Relaxed structures from a DFT study of a free-standing (101) film of 4 cation layers cut from rutile (P42/mnm) GeO2; bare

They can include metastable forms, forms that only their symmetry keeps from distorting, and reference structures, such as a clean host or a free molecule. Many lattices were held, and may come from another functional. Learned potentials proposed many of the starting structures, and made any amorphous part.

A film (8 Ge and 16 O atoms), relaxed in r2SCAN+rVV10:
24
Lattice="4.4042 0 0 0 5.2593 0 0 0 22.9" pbc="T T F"
O 3.651 1.306 6.979
O 2.955 3.936 6.979
Ge 2.532 0.155 7.838
Ge 4.074 2.784 7.838
O 1.404 1.446 8.501
O 0.798 4.075 8.501
O 3.108 0.053 9.559
O 3.499 2.682 9.559
Ge 2.146 1.534 10.236
Ge 0.056 4.163 10.236
O 0.867 0.401 10.991
O 1.336 3.031 10.991
O 3.069 1.613 11.909
O 3.538 4.243 11.909
Ge 4.348 0.481 12.663
Ge 2.259 3.11 12.663
O 0.906 1.961 13.341
O 1.296 4.591 13.341
O 3.606 0.568 14.398
O 3 3.197 14.398
Ge 0.331 1.857 15.062
Ge 1.871 4.487 15.062
O 1.45 0.706 15.921
O 0.753 3.335 15.921
